Relaxed surfaces of S2AlGa2Se2 (P63/mmc)

Miller indices refer to the conventional cell with roughly a = 3.7 Å, c = 53.0 Å. A slab's termination, or an adsorbate's site, needn't be the most stable one. Unless it was free, the lattice is the bulk crystal's, which may come from another functional.

A (0001) slab (4 Al, 8 Ga, 8 S and 8 Se atoms), relaxed in r2SCAN+rVV10:
28
Lattice="3.6703 0 0 -1.8351 3.1786 0 0 0 63.7542" pbc="T T F"
S 1.835 1.06 7.007
Al 0 2.119 8.068
S 0 0 9.547
Ga 0 0 11.74
Se 1.835 1.06 12.911
Se 0 0 16.241
Ga 0 2.119 17.437
Ga 0 2.119 19.865
Se 0 0 21.06
Se 1.835 1.06 24.378
Ga 0 0 25.549
S 0 0 27.741
Al 0 2.119 29.219
S 1.835 1.06 30.278
S 0 2.119 33.476
Al 1.835 1.06 34.535
S 0 0 36.013
Ga 0 0 38.206
Se 0 2.119 39.376
Se 0 0 42.695
Ga 1.835 1.06 43.89
Ga 1.835 1.06 46.318
Se 0 0 47.513
Se 0 2.119 50.844
Ga 0 0 52.014
S 0 0 54.207
Al 1.835 1.06 55.687
S 0 2.119 56.748

A (0001) slab (8 Al, 16 Ga, 16 S and 16 Se atoms), relaxed in r2SCAN+rVV10 with the first 28 atoms held:
56
Lattice="3.6703 0 0 -1.8351 3.1786 0 0 0 116.7768" pbc="T T F"
S 0 2.119 33.481
Al 1.835 1.06 34.539
S 0 0 36.017
Ga 0 0 38.212
Se 0 2.119 39.386
Se 0 0 42.719
Ga 1.835 1.06 43.918
Ga 1.835 1.06 46.348
Se 0 0 47.546
Se 0 2.119 50.88
Ga 0 0 52.054
S 0 0 54.248
Al 1.835 1.06 55.727
S 0 2.119 56.784
S 1.835 1.06 59.993
Al 0 2.119 61.05
S 0 0 62.529
Ga 0 0 64.723
Se 1.835 1.06 65.897
Se 0 0 69.23
Ga 0 2.119 70.429
Ga 0 2.119 72.859
Se 0 0 74.058
Se 1.835 1.06 77.391
Ga 0 0 78.565
S 0 0 80.759
Al 0 2.119 82.238
S 1.835 1.06 83.296
S 1.835 1.06 7.007
Al 0 2.119 8.068
S 0 0 9.547
Ga 0 0 11.74
Se 1.835 1.06 12.911
Se 0 0 16.241
Ga 0 2.119 17.437
Ga 0 2.119 19.865
Se 0 0 21.06
Se 1.835 1.06 24.378
Ga 0 0 25.549
S 0 0 27.741
Al 0 2.119 29.219
S 1.835 1.06 30.278
S 0 2.119 86.499
Al 1.835 1.06 87.558
S 0 0 89.035
Ga 0 0 91.228
Se 0 2.119 92.398
Se 0 0 95.717
Ga 1.835 1.06 96.912
Ga 1.835 1.06 99.34
Se 0 0 100.536
Se 0 2.119 103.866
Ga 0 0 105.037
S 0 0 107.23
Al 1.835 1.06 108.709
S 0 2.119 109.77
